Relaxed point defects in Zn4TeSe3 (R3m)

Each is one defect in a periodic cell, named by the atoms that it adds and removes. Nearby atoms may have rearranged, and its site needn't be the most stable one. Unless it was free, the lattice is the bulk crystal's, which may come from another functional.

One interstitial O atom (OSe24Te8Zn32), relaxed in r2SCAN with the lattice free:
65
Lattice="8.1782 7.0684 -0.0137 8.1783 -7.0684 0.0139 -0.0002 16.519 -13.5037" pbc="T T T"
Zn 6.009 13.02 -13.465
Zn 10.328 13.023 -13.437
Zn 8.17 9.256 -13.229
Se 2.046 12.943 -11.074
Se 14.302 12.944 -11.073
Se 4.082 16.492 -11.069
Se 8.173 16.497 -11.063
Se 12.266 16.493 -11.066
Se 6.117 12.967 -11.013
Se 10.239 12.972 -10.993
Se 8.174 9.345 -10.829
Zn 4.066 14.139 -10.262
Zn 12.29 14.143 -10.25
Zn 6.122 17.666 -10.271
Zn 10.224 17.666 -10.271
Zn 8.174 6.964 -10.185
Zn 6.108 10.602 -10.221
Zn 10.242 10.601 -10.22
Zn 8.174 14.155 -10.25
Se 4.074 7.057 -7.79
Se 12.282 7.052 -7.801
Se 2.041 10.597 -7.788
Se 6.12 10.606 -7.767
Se 10.232 10.605 -7.767
Se 14.309 10.597 -7.788
Se 8.174 14.142 -7.793
Se 8.175 7.026 -7.745
Zn 8.175 4.686 -6.953
Zn 2.042 8.244 -6.992
Zn 6.109 8.227 -7.032
Zn 10.247 8.222 -7.047
Zn 14.307 8.245 -6.992
Zn 4.076 11.779 -6.982
Zn 8.176 11.786 -7.013
Zn 12.274 11.78 -6.981
Se 10.271 8.245 -4.624
Se 6.087 8.251 -4.605
Se 6.137 1.181 -4.512
Se 10.211 1.18 -4.511
Se 4.113 4.731 -4.502
Se 8.175 4.711 -4.492
Se 12.237 4.731 -4.504
Se 8.175 11.817 -4.548
Zn 8.181 9.451 -3.959
Zn 4.079 2.362 -3.762
Zn 12.266 2.364 -3.763
Zn 8.174 2.353 -3.701
Zn 2.061 5.891 -3.739
Zn 6.165 5.948 -3.719
Zn 14.288 5.892 -3.742
Zn 10.185 5.951 -3.719
O 8.257 8.728 -2.246
Te 6.131 -1.188 -1.069
Te 10.212 -1.193 -1.064
Te 4.076 2.336 -1.097
Te 8.168 2.345 -1.053
Te 12.253 2.332 -1.099
Te 6.156 5.916 -1.052
Te 10.186 5.918 -1.053
Te 8.175 -4.797 -0.42
Zn 6.11 3.538 -0.051
Zn 10.224 3.541 -0.051
Zn 4.08 -0.013 -0.021
Zn 8.173 -0.013 -0.01
Zn 12.263 -0.015 -0.018
